Relaxed structures from a DFT study of a free-standing (110) film of 5 cation layers cut from polar orthorhombic (Pmn21) HfO2; indexed on a 3.4 × 5.1 × 3.8 Å cell, with 2 H2O taken up on each face per 47 Å² cell

They can include metastable forms, forms that only their symmetry keeps from distorting, and reference structures, such as a clean host or a free molecule. Many lattices were held, and may come from another functional. Learned potentials proposed many of the starting structures, and made any amorphous part.

A film (8 H, 20 Hf and 44 O atoms), relaxed in r2SCAN+rVV10:
72
Lattice="7.2299 0 0 3.2622 6.4521 0 0 0 30.4" pbc="T T F"
H 3.389 3.984 6.987
H 0.875 1.522 7.089
O 1.624 1.806 7.62
O 3.944 4.229 7.731
H 8.635 3.367 7.869
H 5.03 3.39 8.037
O 8.56 4.269 8.306
O 5.798 2.893 8.547
O 3.623 0.142 8.858
O 7.035 0.245 9.097
Hf 1.776 0.99 9.47
Hf 5.222 1.139 9.492
Hf 3.048 4.666 9.54
Hf 6.941 4.38 9.628
O 5.088 5.28 10.016
O 3.251 2.431 10.141
O 7.745 2.584 10.271
O 8.507 5.532 10.457
O 5.374 1.697 11.395
O 3.287 4.692 11.615
O 1.64 0.884 11.723
O 6.755 4.246 11.837
Hf 3.454 2.106 12.295
Hf 7.214 2.111 12.264
Hf 5.079 5.321 12.343
Hf 8.675 5.241 12.487
O 3.819 0.134 12.908
O 1.746 3.209 12.933
O 6.703 0.237 13.217
O 4.675 3.422 13.268
O 6.955 2.648 14.282
O 4.969 5.881 14.3
O 8.443 5.121 14.65
O 3.161 1.922 14.674
Hf 5.094 3.02 15.22
Hf 8.75 3.063 15.181
Hf 6.797 6.332 15.156
Hf 10.29 6.278 15.243
O 5.371 1.033 15.717
O 3.395 4.268 15.752
O 1.007 1.223 16.117
O 6.293 4.463 16.106
O 3.345 0.4 17.117
O 8.551 3.564 17.204
O 4.869 2.902 17.456
O 9.917 6.116 17.49
Hf 3.195 4.098 17.904
Hf 1.488 0.894 18.077
Hf 5.065 0.883 18.114
Hf 6.635 3.98 18.121
O 4.938 5.361 18.559
O 6.982 1.947 18.678
O 2.883 2.19 18.794
O 7.817 5.44 19.001
O 2.99 4.382 19.936
O 5.952 3.71 20.119
O 4.887 1.186 20.271
O 1.508 0.862 20.374
Hf 4.733 5.249 20.769
Hf 6.827 1.88 20.927
Hf 2.967 2.412 20.864
Hf 8.41 5.338 20.901
O 8.377 3.307 21.294
O 10.028 6.3 21.547
O 6.577 5.594 21.845
O 4.099 3.758 22.094
H 3.217 0.05 22.355
H 4.872 3.282 22.528
O 2.956 1.403 22.664
O 6.164 2.388 22.776
H 6.752 2.933 23.306
H 3.42 1.784 23.413

A film (8 H, 20 Hf and 44 O atoms), relaxed in r2SCAN+rVV10:
72
Lattice="7.2299 0 0 3.2622 6.4521 0 0 0 30.5" pbc="T T F"
H 5.38 0.756 7.018
H 6.116 4.749 7.123
O 6.866 5.03 7.653
O 5.932 1 7.764
H 3.389 0.133 7.901
H 7.018 0.155 8.073
O 3.313 1.038 8.335
O 3.817 6.109 8.583
O 8.862 3.351 8.884
O 5.048 3.469 9.134
Hf 7.02 4.21 9.503
Hf 3.224 4.358 9.528
Hf 5.025 1.44 9.566
Hf 1.697 1.145 9.66
O 7.069 2.045 10.055
O 8.51 5.634 10.16
O 5.777 5.814 10.309
O 3.257 2.309 10.491
O 3.394 4.931 11.427
O 5.261 1.426 11.637
O 6.889 4.103 11.751
O 1.506 1.012 11.868
Hf 7.051 2.079 12.35
Hf 5.231 5.33 12.307
Hf 8.704 5.332 12.316
Hf 3.419 2.001 12.523
O 1.842 3.361 12.935
O 6.992 6.419 12.97
O 4.733 3.437 13.227
O 6.651 0.198 13.308
O 6.966 2.655 14.31
O 4.957 5.858 14.32
O 3.177 1.898 14.676
O 8.431 5.128 14.703
Hf 5.094 3.025 15.246
Hf 8.762 3.104 15.181
Hf 6.784 6.272 15.207
Hf 10.294 6.246 15.267
O 5.375 1.044 15.755
O 3.399 4.232 15.774
O 1.024 1.225 16.123
O 6.269 4.444 16.143
O 3.35 0.374 17.161
O 8.536 3.598 17.193
O 4.858 2.888 17.494
O 9.95 6.11 17.519
Hf 3.182 4.078 17.937
Hf 1.472 0.857 18.081
Hf 5.085 0.865 18.122
Hf 6.639 3.967 18.157
O 4.95 5.329 18.588
O 6.983 1.942 18.691
O 2.813 2.203 18.803
O 7.848 5.414 19.023
O 3.018 4.368 19.972
O 5.985 3.709 20.174
O 4.872 1.197 20.251
O 1.497 0.83 20.385
Hf 4.743 5.233 20.801
Hf 6.839 1.873 20.945
Hf 2.983 2.385 20.874
Hf 8.408 5.305 20.928
O 8.39 3.287 21.285
O 10.006 6.297 21.592
O 6.59 5.604 21.873
O 4.098 3.743 22.128
H 3.218 0.029 22.406
H 4.845 3.263 22.591
O 2.891 1.405 22.686
O 6.143 2.322 22.789
H 6.088 1.602 23.421
H 3.128 1.883 23.482

A film (8 H, 20 Hf and 44 O atoms), relaxed in r2SCAN+rVV10:
72
Lattice="7.2299 0 0 3.2622 6.4521 0 0 0 30.5" pbc="T T F"
H 5.418 1.072 6.99
H 7.582 4.761 7.054
O 6.919 5.04 7.688
O 5.947 1.07 7.79
H 3.405 0.165 7.885
H 7.031 0.155 8.075
O 3.312 1.052 8.344
O 3.794 6.113 8.607
O 8.855 3.371 8.875
O 5.042 3.469 9.195
Hf 7.007 4.213 9.532
Hf 5.022 1.439 9.595
Hf 3.221 4.358 9.553
Hf 1.695 1.144 9.674
O 7.083 2.055 10.093
O 8.514 5.641 10.215
O 5.773 5.812 10.308
O 3.239 2.304 10.508
O 3.399 4.92 11.455
O 5.261 1.465 11.662
O 6.885 4.111 11.784
O 1.511 1.003 11.887
Hf 5.231 5.334 12.333
Hf 8.705 5.326 12.345
Hf 7.065 2.082 12.373
Hf 3.421 2.009 12.547
O 1.83 3.352 12.954
O 6.997 6.429 12.99
O 6.651 0.203 13.326
O 4.72 3.454 13.266
O 6.964 2.656 14.336
O 4.959 5.87 14.343
O 3.174 1.903 14.701
O 8.432 5.129 14.725
Hf 8.759 3.106 15.209
Hf 6.786 6.278 15.231
Hf 5.093 3.03 15.273
Hf 10.293 6.252 15.289
O 5.373 1.046 15.778
O 3.398 4.239 15.801
O 1.021 1.229 16.151
O 6.269 4.45 16.168
O 3.349 0.38 17.185
O 8.535 3.602 17.22
O 4.857 2.892 17.52
O 9.948 6.115 17.546
Hf 3.181 4.083 17.963
Hf 1.471 0.862 18.109
Hf 5.083 0.87 18.149
Hf 6.637 3.972 18.183
O 4.949 5.334 18.616
O 6.983 1.947 18.718
O 2.814 2.207 18.831
O 7.846 5.419 19.05
O 3.017 4.374 19.999
O 5.983 3.714 20.201
O 4.872 1.2 20.278
O 1.496 0.836 20.414
Hf 4.742 5.238 20.829
Hf 2.982 2.391 20.902
Hf 6.838 1.878 20.971
Hf 8.408 5.311 20.955
O 8.389 3.293 21.312
O 10.005 6.302 21.621
O 6.589 5.609 21.901
O 4.097 3.749 22.156
H 3.217 0.034 22.433
H 4.845 3.269 22.618
O 2.892 1.41 22.714
O 6.142 2.328 22.816
H 6.089 1.609 23.449
H 3.131 1.888 23.51
